Relaxed structures from a DFT study of an adatom of Se on free-standing monolayer InSe

They can include metastable forms and reference structures, such as a clean host or a free molecule. Learned potentials proposed many of the starting structures, and made any amorphous part.

A slab (In72Se73, charge +2), relaxed in r2SCAN+rVV10:
145
Lattice="24.0428 0 0 -12.0214 20.8217 0 0 0 21" pbc="T T F"
Se -9.899 19.598 7.097
Se -0.026 2.385 7.193
Se 19.959 2.357 7.169
Se 9.942 19.652 7.187
Se 4.002 2.322 7.337
Se 8 2.316 7.302
Se 11.991 2.313 7.286
Se 15.976 2.316 7.254
Se -2.015 5.839 7.254
Se 6.003 5.792 7.329
Se 9.998 5.792 7.309
Se 13.998 5.8 7.279
Se 18.005 5.828 7.255
Se -4.008 9.275 7.293
Se 0.009 9.258 7.319
Se 4.007 9.25 7.344
Se 8.002 9.261 7.336
Se 12.004 9.267 7.308
Se 16.015 9.28 7.286
Se -6.002 12.724 7.292
Se -1.989 12.72 7.305
Se 2.015 12.718 7.33
Se 6.013 12.727 7.342
Se 10.007 12.727 7.327
Se 14.017 12.735 7.3
Se -7.98 16.168 7.269
Se -3.981 16.181 7.286
Se 0.011 16.185 7.305
Se 4.007 16.185 7.316
Se 12.014 16.194 7.333
Se 5.959 19.649 7.254
Se -5.97 19.65 7.27
Se -1.998 19.659 7.293
Se 1.986 19.657 7.292
Se 2.005 5.783 7.384
Se 8.015 16.193 7.377
In -11.958 20.783 8.15
In 19.965 0.056 8.429
In 21.954 3.506 8.426
In 1.966 3.443 8.541
In 17.957 3.514 8.498
In -9.966 17.342 8.507
In 10.023 17.397 8.531
In -7.979 20.783 8.51
In 8.037 0 8.572
In 12.012 0.006 8.573
In 15.989 0.016 8.55
In 6.037 3.488 8.599
In 10.008 3.479 8.579
In 13.984 3.488 8.551
In 8.016 6.948 8.606
In -0.029 6.965 8.594
In 4.033 6.957 8.633
In 12.005 6.95 8.578
In 15.994 6.967 8.551
In 20.003 6.968 8.551
In -2.005 10.418 8.586
In 2.004 10.415 8.615
In 6.008 10.413 8.622
In 10.013 10.406 8.606
In 14.014 10.415 8.578
In 18.023 10.417 8.572
In 12.02 13.85 8.596
In -8.002 13.863 8.571
In -3.996 13.873 8.575
In 0.005 13.879 8.593
In 4.004 13.88 8.613
In 8.013 13.851 8.628
In -5.977 17.333 8.551
In -1.99 17.347 8.575
In 1.997 17.351 8.585
In 5.976 17.365 8.589
In -11.715 20.639 10.892
In 19.838 0.157 11.208
In 21.8 3.572 11.205
In 15.987 0.019 11.341
In 13.981 3.49 11.338
In 17.914 3.539 11.285
In 15.99 6.969 11.338
In 19.999 6.97 11.342
In -9.949 17.308 11.3
In -5.97 17.328 11.338
In -7.943 20.784 11.302
In 12.018 0.006 11.36
In 2.207 3.53 11.363
In 6.077 3.488 11.385
In 10.022 3.478 11.367
In -0.021 6.943 11.374
In 8.021 6.947 11.395
In 12.009 6.949 11.365
In 4.042 6.961 11.419
In -2.002 10.41 11.373
In 2 10.411 11.401
In 6.009 10.412 11.411
In 10.016 10.402 11.395
In 14.021 10.404 11.366
In 18.026 10.413 11.36
In 8.014 13.842 11.415
In 12.04 13.815 11.382
In -7.995 13.856 11.356
In -3.992 13.87 11.362
In 0.005 13.879 11.38
In 4.006 13.886 11.4
In 10.068 17.139 11.352
In -1.986 17.345 11.362
In 2.006 17.352 11.372
In 5.999 17.37 11.369
In -3.975 20.818 11.358
Se -0.156 2.148 12.288
Se 10.086 19.883 12.301
Se 4.056 2.258 12.645
Se 12.015 2.315 12.642
Se 15.994 2.333 12.609
Se 19.931 2.376 12.582
Se -2.036 5.755 12.62
Se 14.015 5.79 12.63
Se 17.999 5.805 12.609
Se -4.013 9.252 12.642
Se 16.025 9.26 12.641
Se -5.999 12.72 12.643
Se -7.99 16.189 12.619
Se -3.991 16.186 12.639
Se 12.094 16.181 12.641
Se -5.992 19.646 12.62
Se -10.002 19.655 12.563
Se -1.993 19.658 12.644
Se 2.005 19.672 12.641
Se 6.023 19.708 12.616
Se 8.033 2.298 12.661
Se 1.989 5.763 12.668
Se 6.021 5.775 12.691
Se 10.02 5.782 12.657
Se -0.008 9.234 12.665
Se 4 9.257 12.697
Se 8.014 9.255 12.68
Se 12.025 9.254 12.657
Se -1.997 12.716 12.653
Se 2.005 12.725 12.672
Se 6.006 12.731 12.695
Se 10.031 12.722 12.688
Se 14.048 12.717 12.659
Se 0.011 16.195 12.653
Se 4.023 16.214 12.663
Se 8.028 16.22 12.663
Se 22.959 0.631 13.903

A slab (In72Se73, charge +2), relaxed in r2SCAN+rVV10:
145
Lattice="24.0428 0 0 -12.0214 20.8217 0 0 0 21" pbc="T T F"
Se 8.047 2.291 7.382
Se 12.013 2.309 7.416
Se 16.001 2.309 7.405
Se 19.981 2.301 7.399
Se -2.021 5.841 7.392
Se 5.991 5.803 7.428
Se 10.004 5.787 7.437
Se 14.004 5.791 7.407
Se 18.009 5.798 7.402
Se -4.014 9.288 7.399
Se 12.004 9.26 7.43
Se 16.013 9.271 7.41
Se -6.001 12.737 7.407
Se -1.981 12.717 7.432
Se 2.023 12.712 7.448
Se 14.008 12.731 7.429
Se -3.977 16.18 7.431
Se 0.031 16.179 7.437
Se 4.034 16.186 7.45
Se -1.959 19.637 7.406
Se 2.036 19.65 7.418
Se -0.035 2.344 7.51
Se 1.995 5.759 7.486
Se 0.011 9.242 7.455
Se 4.007 9.242 7.461
Se 8.002 9.245 7.457
Se 6.021 12.72 7.462
Se 10.007 12.72 7.459
Se -8 16.207 7.474
Se 8.032 16.2 7.479
Se 12.003 16.187 7.473
Se -5.982 19.641 7.475
Se -10.03 19.665 7.52
Se 6.034 19.663 7.46
Se 10.03 19.676 7.517
Se 3.945 2.238 7.554
In 6.024 3.452 8.545
In 21.924 3.542 8.646
In -0.007 0.028 8.739
In 16.036 0.008 8.706
In 20.016 0.029 8.747
In 10.036 3.475 8.693
In 14.017 3.483 8.686
In 17.984 3.489 8.678
In -0.03 6.944 8.735
In 3.992 6.95 8.739
In 8.017 6.941 8.721
In 12.022 6.95 8.702
In 16.006 6.956 8.681
In 19.997 6.982 8.671
In -2.009 10.407 8.707
In 2.004 10.412 8.736
In 6.006 10.413 8.737
In 10.012 10.404 8.727
In 14.015 10.409 8.702
In 18.02 10.421 8.684
In 16.032 13.848 8.686
In -3.988 13.858 8.703
In 0.02 13.869 8.72
In 4.015 13.877 8.734
In 8.013 13.878 8.748
In 12.012 13.853 8.736
In -5.955 17.307 8.734
In -1.965 17.33 8.709
In 2.028 17.345 8.715
In 14.012 17.311 8.709
In 6.014 17.351 8.743
In -3.93 20.808 8.673
In 0.042 20.812 8.683
In 1.961 3.489 8.784
In 10.012 17.344 8.772
In -7.983 20.724 8.759
In 6.397 3.656 11.307
In 21.735 3.68 11.408
In -3.824 20.817 11.448
In 16.044 0.012 11.493
In 19.997 0.05 11.54
In 23.806 0.273 11.514
In 10.07 3.487 11.491
In 14.008 3.491 11.473
In 17.933 3.505 11.467
In -0.038 6.946 11.529
In 3.988 6.933 11.522
In 8.035 6.957 11.518
In 12.025 6.955 11.49
In 15.993 6.964 11.468
In 19.956 7.032 11.458
In -2.006 10.403 11.495
In 2.007 10.406 11.521
In 6.001 10.411 11.523
In 10.008 10.397 11.514
In 14.011 10.406 11.491
In 18.011 10.427 11.472
In -3.972 13.84 11.491
In 11.999 13.831 11.525
In 16.043 13.797 11.468
In 0.027 13.865 11.506
In 4.016 13.876 11.521
In 8.013 13.882 11.535
In 13.996 17.145 11.487
In -5.885 17.277 11.518
In -1.939 17.329 11.498
In 2.04 17.344 11.502
In 6.018 17.354 11.528
In -7.781 20.473 11.541
In 0.083 20.811 11.468
In 1.787 3.499 11.561
In 10.02 17.358 11.556
Se 17.994 5.814 12.741
Se 8.021 2.296 12.786
Se 12.023 2.302 12.763
Se 15.98 2.325 12.772
Se 19.923 2.372 12.787
Se -0.347 2.588 12.773
Se 5.994 5.723 12.803
Se 1.996 5.773 12.832
Se 10.023 5.78 12.782
Se 14.012 5.791 12.765
Se -2.109 5.896 12.784
Se 4.008 9.228 12.804
Se 8 9.236 12.804
Se -4.04 9.303 12.773
Se -0.003 9.25 12.791
Se 12.016 9.252 12.784
Se 16.018 9.266 12.759
Se -5.997 12.724 12.778
Se -1.978 12.705 12.78
Se 2.02 12.711 12.799
Se 6.015 12.716 12.807
Se 10.004 12.698 12.811
Se 14.032 12.718 12.785
Se -7.939 16.136 12.763
Se -3.918 16.141 12.799
Se 12.002 16.149 12.837
Se 0.045 16.179 12.783
Se 4.026 16.189 12.8
Se 8.023 16.204 12.819
Se -5.712 19.608 12.821
Se -1.893 19.655 12.772
Se 2.049 19.66 12.781
Se 6.014 19.675 12.802
Se 10.021 19.702 12.842
Se 3.308 1.738 13.083
Se -9.218 18.959 13.317
Se 1.568 0.165 13.618

A slab (In72Se73, charge +2), relaxed in r2SCAN+rVV10:
145
Lattice="24.0428 0 0 -12.0214 20.8217 0 0 0 21" pbc="T T F"
Se -7.887 16.127 7.093
Se 11.952 16.184 7.179
Se -10.038 19.739 7.181
Se 9.951 19.709 7.168
Se 8.015 2.323 7.326
Se 12.011 2.323 7.307
Se 16.011 2.329 7.279
Se -0.004 2.368 7.251
Se 20.017 2.36 7.251
Se -1.996 5.805 7.29
Se 2.022 5.789 7.315
Se 6.019 5.781 7.342
Se 10.015 5.791 7.335
Se 14.016 5.797 7.307
Se 18.026 5.81 7.283
Se 4.028 9.248 7.329
Se -3.99 9.253 7.29
Se 0.024 9.25 7.302
Se 8.026 9.257 7.343
Se 12.019 9.258 7.327
Se 16.028 9.265 7.298
Se -5.968 12.697 7.265
Se -1.968 12.71 7.282
Se 2.024 12.715 7.303
Se 6.02 12.715 7.316
Se 14.025 12.724 7.333
Se -3.957 16.18 7.265
Se 0.014 16.188 7.29
Se 3.998 16.186 7.291
Se 7.97 16.179 7.253
Se -6.005 19.674 7.331
Se -2.009 19.668 7.299
Se 1.983 19.665 7.284
Se 5.966 19.667 7.252
Se 4.018 2.315 7.378
Se 10.027 12.722 7.381
In -9.948 17.316 8.142
In 23.968 0.036 8.426
In 9.955 17.407 8.427
In 19.969 0.045 8.493
In 18.006 3.497 8.55
In 22.015 3.497 8.549
In -7.953 13.872 8.505
In -3.964 13.862 8.546
In 12.036 13.932 8.529
In -5.967 17.313 8.504
In 5.98 17.367 8.55
In -8.044 20.794 8.529
In 8.049 0.018 8.595
In 12.021 0.009 8.576
In 15.997 0.018 8.551
In 1.983 3.495 8.588
In 6.046 3.487 8.63
In 10.028 3.478 8.605
In 14.018 3.48 8.577
In -4.008 6.946 8.57
In 0.007 6.947 8.583
In 4.016 6.944 8.613
In 8.021 6.943 8.621
In 12.025 6.937 8.605
In 16.026 6.945 8.575
In -5.991 10.392 8.568
In -1.983 10.403 8.572
In 2.017 10.409 8.592
In 6.017 10.41 8.614
In 10.025 10.38 8.631
In 14.032 10.379 8.596
In 0.022 13.876 8.572
In 4.01 13.881 8.584
In 7.987 13.896 8.59
In -1.972 17.352 8.568
In 2.003 17.358 8.571
In -9.704 17.176 10.886
In 23.814 0.097 11.206
In 9.825 17.509 11.206
In 15.994 0.019 11.338
In 19.924 0.07 11.28
In 18.003 3.499 11.337
In 22.011 3.499 11.34
In -7.936 13.839 11.298
In -3.957 13.857 11.332
In -5.93 17.313 11.297
In 5.977 17.37 11.341
In 8.089 0.018 11.381
In 12.034 0.008 11.364
In 4.223 0.06 11.351
In 1.992 3.473 11.368
In 6.054 3.49 11.416
In 10.033 3.477 11.394
In 14.021 3.478 11.365
In -4.005 6.942 11.357
In 0.01 6.94 11.37
In 4.012 6.94 11.399
In 8.021 6.942 11.411
In 12.028 6.932 11.394
In 16.033 6.934 11.364
In 14.052 10.345 11.382
In -5.983 10.386 11.353
In -1.98 10.399 11.359
In 2.017 10.409 11.378
In 6.018 10.415 11.4
In 10.026 10.371 11.418
In 12.081 13.672 11.354
In 0.027 13.875 11.359
In 4.018 13.881 11.371
In 8.011 13.899 11.37
In -1.964 17.348 11.354
In 2.008 17.357 11.358
Se 12.097 16.414 12.298
Se -10.168 19.498 12.297
Se -0.022 2.284 12.615
Se 16.028 2.32 12.629
Se 20.012 2.334 12.607
Se -2 5.781 12.639
Se 18.037 5.79 12.639
Se -3.987 9.25 12.64
Se -5.976 12.719 12.616
Se -1.979 12.715 12.635
Se 14.108 12.711 12.639
Se -7.992 16.188 12.557
Se -3.981 16.175 12.615
Se 0.018 16.187 12.641
Se 4.016 16.202 12.64
Se 8.034 16.238 12.616
Se -5.954 19.608 12.639
Se 2.005 19.666 12.64
Se 5.986 19.684 12.608
Se 9.92 19.727 12.579
Se 4 2.289 12.662
Se 8.033 2.304 12.688
Se 12.032 2.311 12.655
Se 2.003 5.762 12.662
Se 6.012 5.785 12.695
Se 10.026 5.785 12.679
Se 14.037 5.785 12.655
Se 0.014 9.246 12.651
Se 16.061 9.247 12.657
Se 4.016 9.254 12.67
Se 8.018 9.26 12.696
Se 12.044 9.251 12.689
Se 2.023 12.724 12.651
Se 6.034 12.743 12.664
Se 10.04 12.75 12.664
Se -1.977 19.649 12.657
Se 12.952 17.977 13.907

A slab (In72Se73, charge +2, net moment 2 μB), relaxed in r2SCAN+rVV10:
145
Lattice="24.0428 0 0 -12.0214 20.8217 0 0 0 21" pbc="T T F"
Se 4.036 2.29 6.892
Se 8.013 2.302 6.929
Se 12.013 2.303 6.93
Se 16.015 2.302 6.928
Se 19.991 2.29 6.889
Se -2.021 5.81 6.89
Se 2.005 5.808 6.893
Se 5.999 5.771 6.946
Se 18.029 5.771 6.945
Se -4.02 9.248 6.929
Se -0.008 9.244 6.943
Se 4.005 9.247 6.93
Se -6.023 12.715 6.932
Se 6.008 12.714 6.933
Se -8.023 16.184 6.936
Se 8.009 16.183 6.937
Se -9.998 19.637 6.906
Se 9.982 19.636 6.905
Se -6.017 19.654 6.945
Se 6.002 19.655 6.945
Se -0.009 2.319 6.954
Se 10.003 5.765 6.962
Se 14.023 5.765 6.962
Se 7.997 9.245 6.956
Se 12.013 9.247 7.002
Se 16.03 9.246 6.959
Se -2.02 12.707 6.961
Se 2.004 12.706 6.964
Se 10.007 12.727 6.957
Se 14.02 12.727 6.959
Se -4.025 16.182 6.959
Se -0.008 16.185 7.001
Se 4.01 16.182 6.963
Se 12.014 16.193 6.95
Se -2.013 19.663 6.955
Se 1.997 19.664 6.956
In 2.05 3.49 8.11
In 21.974 3.492 8.109
In 12.013 20.777 8.098
In 8.001 0 8.22
In 12.013 0.003 8.222
In 16.026 0.001 8.219
In 10.013 3.441 8.22
In 14.014 3.44 8.219
In 6.019 3.454 8.21
In 18.009 3.454 8.208
In -0.009 6.924 8.191
In 4.003 6.944 8.211
In 7.998 6.929 8.22
In 12.013 6.909 8.219
In 16.029 6.928 8.219
In 20.025 6.945 8.21
In -6.005 10.413 8.222
In -2.019 10.385 8.218
In 2.003 10.383 8.219
In 5.992 10.411 8.222
In 9.987 10.417 8.222
In 14.038 10.417 8.221
In -0.009 13.848 8.219
In -8.009 13.878 8.224
In -4.031 13.864 8.223
In 4.017 13.862 8.223
In 7.995 13.877 8.224
In 12.013 13.88 8.224
In -6.032 17.343 8.222
In 6.019 17.344 8.222
In 10.003 17.334 8.219
In 14.025 17.333 8.218
In -2.033 17.355 8.22
In 2.016 17.355 8.22
In -8.017 20.817 8.201
In 8.003 20.819 8.2
In 2.255 3.578 10.886
In 21.774 3.581 10.884
In 12.015 20.531 10.878
In 8 -0.002 11.006
In 12.013 0.002 11.009
In 16.028 -0.001 11.005
In 10.017 3.441 11.006
In 14.011 3.441 11.006
In 6.041 3.455 11.002
In 17.988 3.455 11.001
In -0.009 6.913 10.979
In 8 6.93 11.007
In 12.013 6.909 11.011
In 16.027 6.929 11.007
In 4.015 6.958 11.003
In 20.013 6.96 11.002
In -6.007 10.414 11.008
In -2.016 10.381 11.004
In 2 10.379 11.004
In 5.993 10.412 11.008
In 9.988 10.416 11.013
In 14.038 10.416 11.012
In -0.009 13.846 11.011
In -8.007 13.874 11.01
In -4.029 13.863 11.011
In 4.016 13.861 11.011
In 7.993 13.874 11.011
In 12.013 13.877 11.012
In -6.03 17.344 11.007
In 6.018 17.345 11.007
In 9.994 17.314 11.011
In 14.035 17.313 11.01
In -2.033 17.354 11.011
In 2.015 17.354 11.011
In -8.02 20.816 10.989
In 8.006 20.818 10.988
Se -0.011 2.332 11.828
Se 12.013 9.246 12.232
Se -0.008 16.183 12.231
Se 4.023 2.298 12.301
Se 8.015 2.301 12.299
Se 12.014 2.303 12.301
Se 16.013 2.301 12.298
Se 20.006 2.3 12.299
Se -2.019 5.774 12.281
Se 2.002 5.773 12.28
Se 5.998 5.768 12.276
Se 10.003 5.764 12.268
Se 14.024 5.764 12.267
Se 18.03 5.768 12.274
Se -4.018 9.247 12.299
Se -0.008 9.214 12.268
Se 4.003 9.246 12.299
Se 7.996 9.243 12.276
Se 16.032 9.244 12.272
Se -6.021 12.713 12.303
Se -2.017 12.7 12.269
Se 2.002 12.7 12.266
Se 6.007 12.712 12.303
Se 10.006 12.725 12.28
Se 14.021 12.725 12.278
Se -8.018 16.182 12.301
Se -4.025 16.183 12.274
Se 4.01 16.183 12.27
Se 8.004 16.182 12.301
Se 12.014 16.192 12.285
Se -10.02 19.651 12.29
Se -6.031 19.662 12.276
Se -2.016 19.663 12.276
Se 2.001 19.664 12.275
Se 6.017 19.663 12.275
Se 10.006 19.653 12.29
Se -0.016 2.148 14.111

A slab (In72Se73), relaxed in r2SCAN+rVV10:
145
Lattice="24.0428 0 0 -12.0214 20.8217 0 0 0 21" pbc="T T F"
Se 8.01 2.283 7.231
Se 12.015 2.292 7.217
Se 16.028 2.292 7.215
Se 20.036 2.283 7.224
Se -1.995 5.797 7.172
Se 2.004 5.797 7.211
Se 6.005 5.804 7.177
Se 10.01 5.762 7.187
Se 14.022 5.757 7.181
Se 18.037 5.76 7.185
Se 12.014 9.236 7.179
Se 16.03 9.234 7.177
Se -3.997 9.257 7.172
Se 0 9.277 7.203
Se 4.006 9.278 7.204
Se 8.008 9.268 7.177
Se -6.001 12.725 7.199
Se 10.016 12.737 7.209
Se 14.019 12.703 7.19
Se -2.018 12.753 7.234
Se 2.001 12.752 7.22
Se 6.021 12.754 7.232
Se -0.017 16.213 7.247
Se 4.015 16.213 7.245
Se 1.996 19.664 7.245
Se 0.011 2.297 7.302
Se 4.003 2.303 7.303
Se -4.048 16.217 7.29
Se 8.048 16.215 7.279
Se -2.038 19.665 7.276
Se 6.031 19.664 7.268
Se 10.055 19.664 7.332
Se -8.071 16.216 7.441
Se 12.088 16.228 7.443
Se -6.061 19.667 7.359
Se -10.014 19.635 7.457
In -4.008 6.943 8.445
In 8.018 6.953 8.448
In 18.035 10.395 8.45
In 2.006 3.513 8.535
In 6.039 3.509 8.48
In 10.015 3.459 8.487
In 14.022 3.455 8.48
In 18.031 3.457 8.482
In 22.013 3.502 8.472
In 12.019 6.92 8.453
In 16.027 6.918 8.451
In -0.007 6.96 8.473
In 4.013 6.962 8.476
In -2.014 10.421 8.476
In 2.002 10.432 8.483
In 6.019 10.424 8.478
In 10.019 10.406 8.457
In 14.022 10.383 8.457
In 12.033 13.819 8.526
In 16.021 13.802 8.511
In -4.029 13.882 8.527
In -0.005 13.894 8.509
In 4.008 13.894 8.507
In 8.031 13.885 8.525
In -2.018 17.351 8.547
In 1.999 17.353 8.52
In 6.019 17.35 8.539
In -0.012 20.816 8.521
In 4.006 20.815 8.516
In -0.005 0.021 8.644
In 7.996 0.005 8.577
In 20.045 0.001 8.56
In -6.014 17.355 8.639
In 10.016 17.357 8.62
In 4.002 0.036 8.664
In -10.008 17.376 8.826
In 21.969 3.575 11.244
In 12.022 6.909 11.236
In 16.025 6.905 11.234
In 8.036 6.976 11.232
In 20.023 6.954 11.229
In 14.021 10.347 11.243
In 18.05 10.349 11.233
In 10.011 10.377 11.242
In 10.021 3.458 11.272
In 14.022 3.452 11.265
In 18.026 3.455 11.268
In 2.011 3.583 11.312
In 6.093 3.599 11.252
In -0.016 6.987 11.26
In 4.022 6.99 11.263
In -2.015 10.424 11.261
In 2.002 10.441 11.266
In 6.02 10.429 11.263
In 12 13.736 11.296
In 16.063 13.674 11.276
In -4.025 13.871 11.316
In -0.002 13.894 11.293
In 4.005 13.894 11.292
In 8.027 13.874 11.313
In -2.015 17.347 11.331
In 6.014 17.346 11.324
In 1.999 17.353 11.305
In -0.02 20.816 11.307
In 4.004 20.815 11.301
In 8.034 20.816 11.349
In 23.955 0.132 11.43
In -6.036 17.322 11.418
In 10.028 17.322 11.397
In -4.063 20.818 11.365
In 4.044 0.186 11.452
In 14.064 17.175 11.634
Se 10.013 5.783 12.52
Se 14.024 5.769 12.526
Se 18.036 5.778 12.517
Se -2.028 5.857 12.546
Se 6.045 5.883 12.55
Se -3.999 9.234 12.535
Se 12.01 9.21 12.516
Se 16.037 9.208 12.51
Se -0.005 9.291 12.538
Se 4.01 9.296 12.54
Se 8.015 9.258 12.537
Se 8.011 2.348 12.574
Se 12.021 2.317 12.561
Se 16.025 2.315 12.558
Se 20.038 2.34 12.566
Se -0.073 2.526 12.566
Se 4.099 2.571 12.586
Se 2.002 5.892 12.564
Se -5.964 12.601 12.58
Se 9.985 12.637 12.581
Se 14.022 12.614 12.575
Se -2 12.722 12.559
Se 2.002 12.738 12.563
Se 6.005 12.727 12.56
Se -7.888 15.891 12.632
Se 11.926 15.977 12.635
Se -3.989 16.171 12.628
Se 0.003 16.196 12.587
Se 3.999 16.197 12.584
Se 7.991 16.174 12.622
Se -2.024 19.668 12.599
Se 1.995 19.667 12.577
Se 6.007 19.667 12.593
Se -6.068 19.666 12.684
Se 10.021 19.655 12.681
Se -10.05 20.707 13.097
Se -9.76 18.52 13.828

A slab (In72Se73), relaxed in r2SCAN+rVV10:
145
Lattice="24.0428 0 0 -12.0214 20.8217 0 0 0 21" pbc="T T F"
Se 7.985 2.328 7.232
Se 11.997 2.321 7.19
Se 16.007 2.32 7.181
Se 20.013 2.322 7.191
Se -2 5.795 7.201
Se 9.995 5.793 7.22
Se 13.998 5.799 7.185
Se 18.014 5.799 7.18
Se 0.016 9.232 7.236
Se 4.013 9.233 7.249
Se -4.002 9.266 7.175
Se 8.008 9.251 7.248
Se 12.001 9.268 7.219
Se 16.008 9.274 7.189
Se -5.996 12.729 7.176
Se -1.985 12.716 7.207
Se 2.025 12.711 7.224
Se 6.029 12.725 7.248
Se 13.997 12.743 7.228
Se -3.994 16.191 7.213
Se 0.02 16.184 7.208
Se 4.036 16.192 7.235
Se -1.988 19.652 7.179
Se 2.012 19.656 7.18
Se 6.02 19.66 7.211
Se 2.001 5.74 7.291
Se 5.992 5.757 7.277
Se 10.026 12.745 7.272
Se -8.023 16.215 7.303
Se 8.046 16.215 7.28
Se 12.038 16.229 7.334
Se -6.022 19.668 7.302
Se -0.011 2.255 7.441
Se 3.982 2.27 7.359
Se 10.08 19.708 7.442
Se -10.041 19.686 7.455
In -6.011 10.413 8.449
In 8.061 0.007 8.48
In 12.033 0 8.451
In 16.024 0.007 8.459
In 19.988 0.044 8.526
In 10.005 3.477 8.489
In 14.005 3.482 8.456
In 18.005 3.486 8.459
In 21.966 3.506 8.511
In -0.011 6.924 8.529
In 3.998 6.931 8.548
In 8.001 6.936 8.523
In 12.005 6.949 8.484
In 16.007 6.954 8.455
In 20.022 6.954 8.452
In -2.001 10.4 8.479
In 2.011 10.403 8.512
In 6.008 10.409 8.523
In 10.01 10.416 8.521
In 14.01 10.419 8.487
In 16.041 13.847 8.475
In -3.995 13.869 8.477
In 0.017 13.872 8.487
In 4.017 13.878 8.511
In 8.015 13.892 8.542
In -5.972 17.335 8.536
In -1.983 17.349 8.479
In 2.018 17.355 8.481
In 6.021 17.367 8.527
In 2.003 3.468 8.639
In 6.004 3.455 8.576
In 12.025 13.893 8.564
In -10.003 17.34 8.643
In 10.019 17.349 8.62
In -7.985 20.801 8.665
In -11.995 20.819 8.826
In 12.062 0.005 11.235
In 15.995 0.015 11.244
In 13.996 3.49 11.24
In 17.973 3.502 11.245
In 15.995 6.959 11.238
In 19.99 6.991 11.236
In 18.035 10.398 11.233
In 16.082 13.772 11.247
In 8.165 0.009 11.252
In 19.899 0.058 11.295
In 10.007 3.482 11.274
In 21.877 3.608 11.276
In -0.02 6.933 11.317
In 3.996 6.934 11.332
In 7.997 6.929 11.309
In 12.002 6.951 11.269
In -2 10.398 11.265
In 2.011 10.405 11.296
In 6.007 10.408 11.308
In 10.009 10.415 11.306
In 14.007 10.417 11.272
In -3.976 13.848 11.264
In 0.024 13.868 11.271
In 4.015 13.877 11.295
In 8.009 13.889 11.327
In -5.909 17.303 11.312
In -1.954 17.343 11.267
In 2.023 17.355 11.266
In 6.009 17.37 11.315
In 5.979 3.427 11.365
In 1.964 3.463 11.418
In 12.025 13.905 11.353
In 14.095 17.213 11.429
In 9.995 17.375 11.397
In -7.833 20.76 11.453
In 23.907 0.121 11.634
Se 12.017 2.313 12.523
Se 15.984 2.33 12.519
Se 14.009 5.794 12.529
Se 17.995 5.817 12.513
Se -4.022 9.275 12.538
Se 16.024 9.264 12.521
Se -5.962 12.672 12.55
Se -1.975 12.705 12.542
Se 0.036 16.18 12.543
Se 2.006 19.667 12.54
Se 8.04 2.296 12.576
Se 19.939 2.37 12.576
Se -0.201 2.574 12.629
Se 1.99 5.812 12.628
Se 6.001 5.766 12.6
Se 10.018 5.785 12.564
Se -2.089 5.889 12.581
Se 8.01 9.248 12.58
Se -0.002 9.261 12.561
Se 4.008 9.257 12.589
Se 12.019 9.254 12.562
Se 2.013 12.719 12.567
Se 6.007 12.718 12.587
Se 10.016 12.724 12.596
Se 14.047 12.717 12.57
Se -7.867 16.03 12.568
Se -3.915 16.142 12.567
Se 4.005 16.192 12.563
Se 7.982 16.188 12.624
Se -5.742 19.616 12.588
Se -1.903 19.649 12.552
Se 5.918 19.684 12.582
Se 9.78 19.692 12.634
Se 3.979 2.265 12.682
Se 12.013 16.209 12.682
Se -9.132 19.117 13.099
Se -10.879 20.467 13.825
